Relaxed structures from a DFT study of Ti at the Σ13 (431)[-111] symmetric tilt grain boundary in bcc Mo

They can include metastable forms and reference structures, such as a clean host or a free molecule. Learned potentials proposed many of the starting structures, and made any amorphous part.

A periodic cell (Mo159Ti), relaxed in r2SCAN with the first 24 atoms held:
160
Lattice="10.9146 0 0 -4.5478 9.2756 0 0 0 25.2111" pbc="T T T"
Mo 1.447 1.663 0.618
Mo 4.175 1.663 0.618
Mo 6.904 1.663 0.618
Mo 9.633 1.663 0.618
Mo -2.049 4.208 0.898
Mo 0.68 4.208 0.898
Mo 3.409 4.208 0.898
Mo 6.138 4.208 0.898
Mo -2.865 6.838 1.715
Mo -0.137 6.838 1.715
Mo 2.592 6.838 1.715
Mo 5.321 6.838 1.715
Mo -0.591 2.2 23.496
Mo 2.138 2.2 23.496
Mo 4.866 2.2 23.496
Mo 7.595 2.2 23.496
Mo -4.323 8.845 24.313
Mo -1.594 8.845 24.313
Mo 1.135 8.845 24.313
Mo 3.864 8.845 24.313
Mo -0.827 6.301 24.593
Mo 1.902 6.301 24.593
Mo 4.63 6.301 24.593
Mo 7.359 6.301 24.593
Mo -3.892 9.246 2.329
Mo -1.164 9.245 2.33
Mo 1.565 9.245 2.329
Mo 4.294 9.245 2.328
Mo -0.263 2.521 2.942
Mo 2.465 2.522 2.942
Mo 5.194 2.522 2.942
Mo 7.923 2.521 2.944
Mo -1.119 4.98 3.457
Mo 1.609 4.98 3.457
Mo 4.337 4.979 3.456
Mo 7.067 4.981 3.455
Mo -2.052 7.485 4.162
Mo 0.679 7.483 4.158
Mo 3.406 7.485 4.157
Mo 6.134 7.483 4.157
Mo 1.585 0.714 4.777
Mo 4.314 0.714 4.774
Mo 7.043 0.714 4.774
Mo 9.773 0.713 4.777
Mo 0.662 3.217 5.378
Mo 3.391 3.216 5.38
Mo 6.119 3.217 5.379
Mo 8.848 3.218 5.377
Mo -0.217 5.704 5.968
Mo 2.512 5.703 5.971
Mo 5.241 5.707 5.967
Mo 7.969 5.705 5.97
Mo -3.877 8.222 6.643
Mo -1.147 8.218 6.632
Mo 1.578 8.218 6.635
Mo 4.309 8.219 6.636
Mo -0.213 1.435 7.231
Mo 2.517 1.431 7.231
Mo 5.247 1.429 7.231
Mo 7.975 1.431 7.231
Mo -1.132 3.933 7.838
Mo 1.592 3.933 7.835
Mo 4.323 3.928 7.838
Mo 7.051 3.933 7.834
Mo -2.049 6.441 8.441
Mo 0.681 6.444 8.442
Mo 3.411 6.438 8.442
Mo 6.134 6.435 8.446
Mo -2.984 8.937 9.13
Mo 2.484 8.944 9.146
Mo 5.207 8.942 9.149
Mo -0.257 8.951 9.153
Mo 0.73 2.111 9.688
Mo 3.446 2.131 9.672
Mo 6.175 2.127 9.668
Mo 8.901 2.125 9.666
Mo -0.215 4.687 10.271
Mo 2.523 4.684 10.267
Mo 5.256 4.682 10.277
Mo 7.976 4.681 10.274
Mo -1.244 7.094 10.877
Mo 1.492 7.092 10.88
Mo 4.218 7.086 10.889
Mo 6.952 7.099 10.892
Mo 5.282 0.447 11.724
Mo 7.966 0.433 11.706
Mo 10.674 0.436 11.742
Ti 2.54 0.455 11.817
Mo -1.004 2.984 11.988
Mo 1.717 3.043 11.993
Mo 4.451 2.988 11.985
Mo 7.194 2.988 11.991
Mo -3.296 7.562 13.241
Mo -0.571 7.574 13.214
Mo 2.171 7.586 13.222
Mo 4.894 7.591 13.229
Mo 5.656 5.046 13.527
Mo 8.389 5.035 13.528
Mo 0.2 5.056 13.529
Mo 2.943 5.054 13.532
Mo 1.034 2.42 14.307
Mo 3.753 2.416 14.313
Mo 6.483 2.419 14.315
Mo 9.217 2.418 14.317
Mo 2.039 0.006 14.935
Mo 4.765 0.011 14.917
Mo 7.503 0.015 14.928
Mo 10.236 0.015 14.935
Mo -1.575 6.74 15.56
Mo 1.15 6.745 15.555
Mo 3.879 6.745 15.556
Mo 6.604 6.735 15.559
Mo -0.716 4.279 16.067
Mo 2.011 4.283 16.066
Mo 4.739 4.279 16.067
Mo 7.468 4.278 16.068
Mo 0.211 1.78 16.765
Mo 2.938 1.777 16.763
Mo 5.666 1.775 16.761
Mo 8.396 1.777 16.763
Mo -3.421 8.553 17.378
Mo -0.693 8.554 17.38
Mo 2.034 8.555 17.378
Mo 4.763 8.553 17.383
Mo -2.497 6.049 17.985
Mo 2.958 6.05 17.986
Mo 5.687 6.048 17.986
Mo 0.231 6.051 17.987
Mo -1.617 3.563 18.576
Mo 1.112 3.562 18.576
Mo 3.84 3.561 18.574
Mo 6.569 3.562 18.576
Mo 2.046 1.052 19.245
Mo 4.774 1.052 19.244
Mo 7.503 1.053 19.244
Mo 10.232 1.053 19.244
Mo -1.621 7.843 19.836
Mo 1.108 7.843 19.836
Mo 3.836 7.843 19.835
Mo 6.565 7.843 19.838
Mo -0.698 5.34 20.438
Mo 2.032 5.339 20.438
Mo 4.76 5.339 20.438
Mo 7.488 5.339 20.438
Mo 0.219 2.837 21.053
Mo 2.948 2.837 21.052
Mo 5.676 2.837 21.052
Mo 8.405 2.837 21.052
Mo 1.15 0.335 21.757
Mo 3.878 0.335 21.757
Mo 6.607 0.335 21.757
Mo 9.335 0.335 21.757
Mo -2.541 7.153 22.269
Mo 0.188 7.153 22.268
Mo 2.916 7.153 22.268
Mo 5.645 7.153 22.268
Mo -1.619 4.605 22.884
Mo 1.11 4.604 22.883
Mo 3.839 4.605 22.883
Mo 6.567 4.604 22.882

A periodic cell (Mo159Ti), relaxed in r2SCAN with the first 24 atoms held:
160
Lattice="10.9146 0 0 -4.5478 9.2756 0 0 0 25.2111" pbc="T T T"
Mo 1.447 1.663 0.618
Mo 4.175 1.663 0.618
Mo 6.904 1.663 0.618
Mo 9.633 1.663 0.618
Mo -2.049 4.208 0.898
Mo 0.68 4.208 0.898
Mo 3.409 4.208 0.898
Mo 6.138 4.208 0.898
Mo -2.865 6.838 1.715
Mo -0.137 6.838 1.715
Mo 2.592 6.838 1.715
Mo 5.321 6.838 1.715
Mo -0.591 2.2 23.496
Mo 2.138 2.2 23.496
Mo 4.866 2.2 23.496
Mo 7.595 2.2 23.496
Mo -4.323 8.845 24.313
Mo -1.594 8.845 24.313
Mo 1.135 8.845 24.313
Mo 3.864 8.845 24.313
Mo -0.827 6.301 24.593
Mo 1.902 6.301 24.593
Mo 4.63 6.301 24.593
Mo 7.359 6.301 24.593
Mo -3.897 9.245 2.333
Mo -1.165 9.243 2.331
Mo 1.563 9.244 2.328
Mo 4.291 9.242 2.326
Mo -0.268 2.516 2.945
Mo 2.462 2.517 2.942
Mo 5.191 2.517 2.942
Mo 7.92 2.517 2.945
Mo -1.125 4.976 3.456
Mo 1.604 4.976 3.459
Mo 4.331 4.975 3.458
Mo 7.061 4.976 3.456
Mo -2.057 7.478 4.159
Mo 0.674 7.475 4.16
Mo 3.402 7.481 4.16
Mo 6.128 7.479 4.162
Mo 1.581 0.707 4.774
Mo 4.306 0.707 4.775
Mo 7.037 0.706 4.774
Mo 9.766 0.71 4.782
Mo 0.656 3.21 5.374
Mo 3.386 3.206 5.375
Mo 6.112 3.209 5.377
Mo 8.839 3.212 5.376
Mo -0.233 5.7 5.97
Mo 2.5 5.69 5.976
Mo 5.228 5.694 5.97
Mo 7.959 5.697 5.971
Mo -3.89 8.204 6.633
Mo -1.157 8.207 6.632
Mo 1.569 8.204 6.636
Mo 4.293 8.204 6.638
Mo -0.228 1.414 7.217
Mo 2.498 1.42 7.242
Mo 5.237 1.417 7.227
Mo 7.958 1.416 7.229
Mo -1.14 3.912 7.836
Mo 1.585 3.933 7.819
Mo 4.312 3.919 7.835
Mo 7.038 3.926 7.832
Mo 6.122 6.422 8.449
Mo -2.063 6.436 8.45
Mo 0.669 6.425 8.45
Mo 3.401 6.424 8.452
Mo -2.982 8.903 9.135
Mo -0.256 8.925 9.148
Mo 2.467 8.922 9.149
Mo 5.204 8.933 9.148
Ti 0.696 2.111 9.662
Mo 3.437 2.109 9.663
Mo 6.157 2.109 9.664
Mo 8.873 2.109 9.658
Mo 2.503 4.649 10.283
Mo -0.225 4.664 10.28
Mo 5.239 4.659 10.284
Mo 7.963 4.659 10.28
Mo -1.243 7.061 10.895
Mo 1.488 7.067 10.895
Mo 4.21 7.06 10.896
Mo 6.94 7.064 10.896
Mo 2.477 0.424 11.684
Mo 5.216 0.414 11.7
Mo 7.941 0.416 11.698
Mo 10.666 0.407 11.695
Mo -0.996 2.96 11.981
Mo 1.727 2.963 12.003
Mo 4.452 2.961 11.995
Mo 7.176 2.962 11.992
Mo -3.272 7.609 13.226
Mo -0.548 7.617 13.223
Mo 2.182 7.612 13.227
Mo 4.912 7.618 13.224
Mo 0.217 5.072 13.499
Mo 2.955 5.071 13.5
Mo 5.68 5.07 13.499
Mo 8.409 5.067 13.496
Mo 1.038 2.437 14.326
Mo 3.769 2.436 14.329
Mo 6.496 2.438 14.325
Mo 9.225 2.437 14.318
Mo 2.066 0.031 14.936
Mo 4.795 0.031 14.94
Mo 7.523 0.031 14.938
Mo 10.252 0.032 14.941
Mo -1.561 6.756 15.548
Mo 1.166 6.757 15.548
Mo 3.895 6.757 15.549
Mo 6.624 6.755 15.548
Mo -0.708 4.298 16.059
Mo 2.022 4.3 16.06
Mo 4.75 4.299 16.061
Mo 7.48 4.298 16.061
Mo 0.224 1.795 16.767
Mo 2.952 1.794 16.768
Mo 5.682 1.794 16.769
Mo 8.41 1.794 16.765
Mo -3.408 8.565 17.381
Mo -0.68 8.566 17.382
Mo 2.05 8.566 17.382
Mo 4.778 8.566 17.381
Mo -2.487 6.062 17.982
Mo 0.242 6.063 17.982
Mo 2.97 6.063 17.983
Mo 5.699 6.062 17.982
Mo -1.607 3.575 18.573
Mo 1.121 3.575 18.573
Mo 3.85 3.576 18.574
Mo 6.579 3.575 18.574
Mo 2.055 1.062 19.244
Mo 4.784 1.063 19.245
Mo 7.513 1.062 19.245
Mo 10.241 1.062 19.244
Mo -1.613 7.851 19.835
Mo 1.116 7.85 19.835
Mo 3.845 7.851 19.835
Mo 6.574 7.85 19.835
Mo -0.691 5.347 20.436
Mo 2.038 5.347 20.436
Mo 4.767 5.347 20.436
Mo 7.495 5.347 20.436
Mo 0.224 2.844 21.052
Mo 2.953 2.844 21.052
Mo 5.682 2.844 21.052
Mo 8.41 2.844 21.052
Mo 1.154 0.34 21.756
Mo 3.883 0.339 21.756
Mo 6.612 0.34 21.756
Mo 9.341 0.34 21.756
Mo -2.538 7.157 22.268
Mo 0.191 7.156 22.268
Mo 2.92 7.157 22.268
Mo 5.649 7.157 22.268
Mo -1.617 4.607 22.882
Mo 1.112 4.606 22.882
Mo 3.84 4.607 22.881
Mo 6.569 4.607 22.882

A periodic cell (Mo159Ti), relaxed in r2SCAN with the first 24 atoms held:
160
Lattice="10.9146 0 0 -4.5478 9.2756 0 0 0 25.2111" pbc="T T T"
Mo 1.447 1.663 0.618
Mo 4.175 1.663 0.618
Mo 6.904 1.663 0.618
Mo 9.633 1.663 0.618
Mo -2.049 4.208 0.898
Mo 0.68 4.208 0.898
Mo 3.409 4.208 0.898
Mo 6.138 4.208 0.898
Mo -2.865 6.838 1.715
Mo -0.137 6.838 1.715
Mo 2.592 6.838 1.715
Mo 5.321 6.838 1.715
Mo -0.591 2.2 23.496
Mo 2.138 2.2 23.496
Mo 4.866 2.2 23.496
Mo 7.595 2.2 23.496
Mo -4.323 8.845 24.313
Mo -1.594 8.845 24.313
Mo 1.135 8.845 24.313
Mo 3.864 8.845 24.313
Mo -0.827 6.301 24.593
Mo 1.902 6.301 24.593
Mo 4.63 6.301 24.593
Mo 7.359 6.301 24.593
Mo -3.893 9.243 2.33
Mo -1.164 9.243 2.332
Mo 1.564 9.243 2.331
Mo 4.293 9.243 2.329
Mo -0.267 2.517 2.944
Mo 2.462 2.518 2.943
Mo 5.191 2.517 2.943
Mo 7.92 2.517 2.945
Mo -1.121 4.978 3.457
Mo 1.606 4.977 3.457
Mo 4.335 4.976 3.455
Mo 7.063 4.974 3.457
Mo -2.053 7.476 4.161
Mo 0.675 7.479 4.167
Mo 3.406 7.476 4.156
Mo 6.133 7.476 4.159
Mo 1.58 0.706 4.775
Mo 4.307 0.708 4.774
Mo 7.037 0.706 4.772
Mo 9.767 0.703 4.774
Mo 0.654 3.208 5.378
Mo 3.384 3.21 5.378
Mo 6.11 3.21 5.378
Mo 8.84 3.204 5.381
Mo -0.227 5.69 5.97
Mo 2.504 5.693 5.967
Mo 5.234 5.696 5.968
Mo 7.962 5.691 5.97
Mo -3.883 8.204 6.634
Mo -1.161 8.205 6.638
Mo 1.571 8.202 6.622
Mo 4.298 8.206 6.637
Mo -0.218 1.415 7.231
Mo 2.506 1.42 7.228
Mo 5.241 1.412 7.235
Mo 7.965 1.421 7.223
Mo -1.144 3.92 7.835
Mo 1.583 3.919 7.833
Mo 4.31 3.926 7.832
Mo 7.04 3.922 7.833
Mo -2.058 6.42 8.45
Mo 3.401 6.418 8.448
Mo 6.132 6.424 8.45
Mo 0.68 6.432 8.454
Mo -0.267 8.92 9.146
Ti 2.475 8.924 9.137
Mo 5.214 8.928 9.147
Mo -2.985 8.924 9.151
Mo 0.706 2.111 9.665
Mo 3.427 2.108 9.662
Mo 6.156 2.127 9.666
Mo 8.88 2.103 9.662
Mo 5.24 4.647 10.281
Mo -0.221 4.652 10.28
Mo 2.511 4.652 10.283
Mo 7.969 4.66 10.283
Mo 1.477 7.041 10.911
Mo -1.247 7.063 10.899
Mo 4.193 7.076 10.886
Mo 6.939 7.057 10.895
Mo 2.483 0.41 11.7
Mo 5.233 0.408 11.677
Mo 7.941 0.425 11.72
Mo 10.676 0.416 11.7
Mo -1.01 2.959 11.989
Mo 1.72 2.956 11.993
Mo 4.445 2.954 11.995
Mo 7.174 2.964 11.995
Mo -3.283 7.609 13.226
Mo -0.556 7.613 13.23
Mo 2.176 7.614 13.232
Mo 4.904 7.607 13.221
Mo 0.22 5.072 13.491
Mo 2.947 5.066 13.502
Mo 5.672 5.067 13.5
Mo 8.405 5.068 13.498
Mo 1.029 2.436 14.326
Mo 3.759 2.438 14.327
Mo 6.489 2.438 14.327
Mo 9.217 2.437 14.323
Mo 2.058 0.03 14.938
Mo 4.788 0.032 14.937
Mo 7.52 0.032 14.94
Mo 10.244 0.027 14.933
Mo -1.566 6.755 15.549
Mo 1.162 6.756 15.55
Mo 3.891 6.755 15.549
Mo 6.619 6.755 15.549
Mo -0.711 4.299 16.061
Mo 2.016 4.299 16.06
Mo 4.746 4.298 16.063
Mo 7.475 4.298 16.061
Mo 0.218 1.793 16.767
Mo 2.947 1.793 16.769
Mo 5.676 1.793 16.769
Mo 8.406 1.794 16.768
Mo -3.414 8.565 17.381
Mo -0.684 8.565 17.382
Mo 2.045 8.565 17.382
Mo 4.773 8.565 17.382
Mo -2.491 6.062 17.983
Mo 0.238 6.062 17.983
Mo 2.967 6.062 17.983
Mo 5.695 6.062 17.983
Mo -1.611 3.575 18.574
Mo 1.117 3.574 18.574
Mo 3.846 3.575 18.574
Mo 6.575 3.575 18.575
Mo 2.052 1.062 19.245
Mo 4.781 1.062 19.245
Mo 7.51 1.062 19.245
Mo 10.238 1.062 19.245
Mo -1.615 7.85 19.835
Mo 1.113 7.85 19.836
Mo 3.842 7.85 19.835
Mo 6.571 7.85 19.835
Mo -0.693 5.347 20.436
Mo 2.035 5.347 20.437
Mo 4.764 5.347 20.437
Mo 7.493 5.347 20.436
Mo 0.223 2.844 21.052
Mo 2.951 2.844 21.052
Mo 5.679 2.844 21.052
Mo 8.408 2.844 21.052
Mo 1.153 0.339 21.757
Mo 3.881 0.339 21.757
Mo 6.61 0.339 21.757
Mo 9.339 0.339 21.757
Mo -2.539 7.156 22.269
Mo 0.19 7.156 22.268
Mo 2.918 7.156 22.268
Mo 5.647 7.156 22.268
Mo -1.618 4.606 22.882
Mo 1.11 4.607 22.882
Mo 3.839 4.606 22.882
Mo 6.568 4.606 22.882

A periodic cell (Mo159Ti), relaxed in r2SCAN with the first 24 atoms held:
160
Lattice="10.9146 0 0 -4.5478 9.2756 0 0 0 25.2111" pbc="T T T"
Mo 1.447 1.663 0.618
Mo 4.175 1.663 0.618
Mo 6.904 1.663 0.618
Mo 9.633 1.663 0.618
Mo -2.049 4.208 0.898
Mo 0.68 4.208 0.898
Mo 3.409 4.208 0.898
Mo 6.138 4.208 0.898
Mo -2.865 6.838 1.715
Mo -0.137 6.838 1.715
Mo 2.592 6.838 1.715
Mo 5.321 6.838 1.715
Mo -0.591 2.2 23.496
Mo 2.138 2.2 23.496
Mo 4.866 2.2 23.496
Mo 7.595 2.2 23.496
Mo -4.323 8.845 24.313
Mo -1.594 8.845 24.313
Mo 1.135 8.845 24.313
Mo 3.864 8.845 24.313
Mo -0.827 6.301 24.593
Mo 1.902 6.301 24.593
Mo 4.63 6.301 24.593
Mo 7.359 6.301 24.593
Mo -3.894 9.244 2.328
Mo -1.166 9.244 2.329
Mo 1.564 9.244 2.33
Mo 4.291 9.243 2.328
Mo -0.268 2.517 2.94
Mo 2.461 2.519 2.946
Mo 5.192 2.518 2.942
Mo 7.92 2.52 2.942
Mo -1.122 4.976 3.459
Mo 1.604 4.976 3.458
Mo 4.333 4.977 3.456
Mo 7.063 4.977 3.456
Mo -2.058 7.48 4.16
Mo 0.672 7.479 4.161
Mo 3.401 7.479 4.163
Mo 6.128 7.478 4.161
Mo 1.577 0.71 4.776
Mo 4.307 0.708 4.774
Mo 7.037 0.707 4.776
Mo 9.766 0.712 4.775
Mo 0.659 3.217 5.385
Mo 3.387 3.211 5.372
Mo 6.112 3.211 5.377
Mo 8.844 3.212 5.378
Mo -0.228 5.702 5.969
Mo 2.502 5.698 5.968
Mo 5.232 5.696 5.969
Mo 7.96 5.699 5.97
Mo -3.893 8.21 6.637
Mo -1.161 8.211 6.639
Mo 1.565 8.21 6.638
Mo 4.294 8.204 6.642
Mo -0.227 1.416 7.232
Mo 2.505 1.421 7.226
Mo 5.235 1.422 7.228
Mo 7.963 1.418 7.229
Mo -1.151 3.924 7.832
Mo 1.576 3.919 7.823
Mo 4.303 3.925 7.841
Mo 7.043 3.924 7.829
Mo -2.062 6.433 8.446
Mo 3.395 6.426 8.448
Mo 6.129 6.426 8.449
Mo 0.677 6.419 8.461
Mo -2.991 8.934 9.147
Mo -0.267 8.942 9.142
Mo 2.465 8.934 9.147
Mo 5.197 8.934 9.151
Mo 0.706 2.129 9.663
Mo 3.427 2.113 9.663
Mo 6.16 2.117 9.663
Mo 8.884 2.114 9.662
Mo -0.233 4.671 10.282
Ti 2.511 4.664 10.307
Mo 5.252 4.662 10.279
Mo 7.963 4.666 10.278
Mo -1.254 7.075 10.894
Mo 1.465 7.112 10.892
Mo 4.201 7.063 10.886
Mo 6.941 7.077 10.893
Mo 2.485 0.422 11.699
Mo 5.217 0.411 11.698
Mo 7.947 0.421 11.705
Mo 10.663 0.416 11.693
Mo -1.011 2.966 11.987
Mo 1.715 2.953 12.01
Mo 4.444 2.972 11.987
Mo 7.181 2.961 11.993
Mo -3.277 7.614 13.226
Mo -0.549 7.612 13.225
Mo 2.184 7.607 13.226
Mo 4.91 7.609 13.224
Mo 0.227 5.073 13.484
Mo 2.952 5.065 13.516
Mo 5.681 5.067 13.501
Mo 8.409 5.069 13.498
Mo 1.035 2.43 14.314
Mo 3.769 2.437 14.325
Mo 6.495 2.434 14.323
Mo 9.224 2.436 14.322
Mo 2.066 0.027 14.941
Mo 4.794 0.028 14.939
Mo 7.523 0.026 14.936
Mo 10.249 0.026 14.935
Mo -1.562 6.751 15.547
Mo 6.624 6.753 15.549
Mo 1.166 6.755 15.55
Mo 3.896 6.753 15.551
Mo -0.705 4.293 16.057
Mo 2.019 4.294 16.056
Mo 4.754 4.296 16.063
Mo 7.479 4.295 16.061
Mo 0.223 1.789 16.77
Mo 2.951 1.792 16.764
Mo 5.682 1.79 16.767
Mo 8.41 1.79 16.766
Mo -3.408 8.562 17.381
Mo -0.68 8.563 17.382
Mo 2.049 8.563 17.381
Mo 4.777 8.562 17.38
Mo -2.486 6.059 17.981
Mo 0.242 6.06 17.981
Mo 2.971 6.06 17.982
Mo 5.7 6.059 17.983
Mo -1.607 3.572 18.573
Mo 1.122 3.573 18.573
Mo 3.85 3.572 18.573
Mo 6.58 3.573 18.574
Mo 2.056 1.06 19.246
Mo 4.784 1.061 19.244
Mo 7.513 1.06 19.244
Mo 10.242 1.061 19.244
Mo -1.613 7.849 19.835
Mo 1.116 7.849 19.835
Mo 3.845 7.849 19.835
Mo 6.573 7.849 19.834
Mo -0.691 5.346 20.436
Mo 2.038 5.346 20.436
Mo 4.767 5.345 20.436
Mo 7.496 5.345 20.436
Mo 0.224 2.843 21.051
Mo 2.953 2.843 21.052
Mo 5.682 2.843 21.052
Mo 8.411 2.843 21.052
Mo 1.155 0.339 21.755
Mo 3.883 0.338 21.757
Mo 6.612 0.338 21.756
Mo 9.341 0.339 21.757
Mo -2.537 7.156 22.268
Mo 0.191 7.156 22.268
Mo 2.92 7.155 22.268
Mo 5.649 7.155 22.268
Mo -1.617 4.606 22.882
Mo 1.112 4.606 22.882
Mo 3.841 4.606 22.882
Mo 6.569 4.606 22.882

A periodic cell (Mo159Ti), relaxed in r2SCAN with the first 24 atoms held:
160
Lattice="10.9146 0 0 -4.5478 9.2756 0 0 0 25.2111" pbc="T T T"
Mo 1.447 1.663 0.618
Mo 4.175 1.663 0.618
Mo 6.904 1.663 0.618
Mo 9.633 1.663 0.618
Mo -2.049 4.208 0.898
Mo 0.68 4.208 0.898
Mo 3.409 4.208 0.898
Mo 6.138 4.208 0.898
Mo -2.865 6.838 1.715
Mo -0.137 6.838 1.715
Mo 2.592 6.838 1.715
Mo 5.321 6.838 1.715
Mo -0.591 2.2 23.496
Mo 2.138 2.2 23.496
Mo 4.866 2.2 23.496
Mo 7.595 2.2 23.496
Mo -4.323 8.845 24.313
Mo -1.594 8.845 24.313
Mo 1.135 8.845 24.313
Mo 3.864 8.845 24.313
Mo -0.827 6.301 24.593
Mo 1.902 6.301 24.593
Mo 4.63 6.301 24.593
Mo 7.359 6.301 24.593
Mo -3.893 9.243 2.331
Mo -1.164 9.243 2.329
Mo 1.564 9.242 2.329
Mo 4.292 9.243 2.33
Mo -0.266 2.518 2.942
Mo 2.462 2.517 2.942
Mo 5.191 2.516 2.942
Mo 7.92 2.516 2.941
Mo -1.124 4.974 3.456
Mo 1.605 4.976 3.458
Mo 4.334 4.974 3.456
Mo 7.063 4.976 3.455
Mo -2.054 7.476 4.163
Mo 0.673 7.475 4.162
Mo 3.403 7.475 4.16
Mo 6.132 7.475 4.159
Mo 1.578 0.705 4.774
Mo 4.307 0.704 4.774
Mo 7.036 0.705 4.777
Mo 9.763 0.705 4.777
Mo 0.656 3.209 5.378
Mo 3.384 3.208 5.375
Mo 6.115 3.205 5.376
Mo 8.843 3.211 5.377
Mo -0.223 5.696 5.976
Mo 2.505 5.693 5.97
Mo 5.231 5.693 5.971
Mo 7.963 5.693 5.97
Mo -3.887 8.203 6.636
Mo -1.161 8.205 6.636
Mo 1.57 8.203 6.634
Mo 4.302 8.2 6.63
Mo -0.224 1.414 7.228
Mo 2.508 1.415 7.231
Mo 5.228 1.419 7.226
Mo 7.96 1.407 7.234
Mo -1.149 3.913 7.833
Mo 1.584 3.916 7.831
Mo 4.316 3.917 7.826
Mo 7.04 3.916 7.833
Mo 6.13 6.42 8.447
Mo -2.059 6.42 8.452
Mo 0.667 6.419 8.45
Mo 3.389 6.427 8.467
Mo -2.989 8.927 9.146
Mo 2.478 8.935 9.127
Mo 5.205 8.923 9.144
Mo -0.247 8.912 9.155
Mo 0.696 2.104 9.664
Mo 3.424 2.117 9.661
Mo 6.155 2.109 9.66
Mo 8.891 2.111 9.664
Mo 2.522 4.628 10.271
Mo 5.243 4.65 10.285
Mo -0.214 4.66 10.283
Mo 7.961 4.65 10.281
Mo -1.265 7.059 10.902
Ti 1.472 7.053 10.926
Mo 4.223 7.057 10.892
Mo 6.939 7.06 10.891
Mo 2.479 0.409 11.689
Mo 5.209 0.408 11.682
Mo 7.929 0.392 11.671
Mo 10.67 0.415 11.697
Mo -1.014 2.957 11.99
Mo 1.718 2.957 11.995
Mo 4.45 2.953 11.996
Mo 7.175 2.951 11.993
Mo -3.283 7.615 13.229
Mo -0.55 7.622 13.224
Mo 2.188 7.641 13.24
Mo 4.911 7.617 13.222
Mo 0.228 5.091 13.475
Mo 2.948 5.08 13.491
Mo 5.678 5.07 13.492
Mo 8.409 5.073 13.493
Mo 1.031 2.442 14.324
Mo 3.76 2.445 14.329
Mo 6.491 2.441 14.329
Mo 9.221 2.439 14.325
Mo 2.062 0.034 14.938
Mo 4.785 0.039 14.942
Mo 7.521 0.028 14.929
Mo 10.249 0.032 14.939
Mo -1.563 6.758 15.548
Mo 1.163 6.759 15.546
Mo 3.897 6.756 15.548
Mo 6.622 6.757 15.548
Mo -0.708 4.303 16.059
Mo 2.016 4.303 16.059
Mo 4.748 4.302 16.06
Mo 7.477 4.301 16.059
Mo 0.222 1.796 16.769
Mo 2.949 1.798 16.769
Mo 5.681 1.795 16.768
Mo 8.408 1.798 16.771
Mo -3.41 8.568 17.382
Mo -0.682 8.569 17.382
Mo 2.047 8.567 17.381
Mo 4.774 8.568 17.379
Mo -2.488 6.065 17.98
Mo 0.24 6.064 17.981
Mo 2.969 6.065 17.981
Mo 5.697 6.065 17.982
Mo -1.609 3.577 18.572
Mo 1.119 3.578 18.574
Mo 3.848 3.577 18.573
Mo 6.577 3.579 18.574
Mo 2.054 1.064 19.245
Mo 4.783 1.064 19.245
Mo 7.511 1.064 19.246
Mo 10.24 1.064 19.246
Mo -1.614 7.851 19.835
Mo 1.115 7.853 19.835
Mo 3.843 7.852 19.835
Mo 6.572 7.852 19.834
Mo -0.692 5.349 20.436
Mo 2.036 5.349 20.436
Mo 4.765 5.349 20.436
Mo 7.494 5.348 20.436
Mo 0.223 2.845 21.051
Mo 2.952 2.845 21.052
Mo 5.68 2.845 21.052
Mo 8.409 2.845 21.052
Mo 1.153 0.34 21.756
Mo 3.882 0.34 21.756
Mo 6.611 0.34 21.756
Mo 9.34 0.34 21.756
Mo -2.539 7.157 22.268
Mo 0.19 7.157 22.268
Mo 2.919 7.157 22.268
Mo 5.648 7.157 22.268
Mo -1.618 4.607 22.882
Mo 1.111 4.607 22.882
Mo 3.839 4.607 22.882
Mo 6.568 4.607 22.88
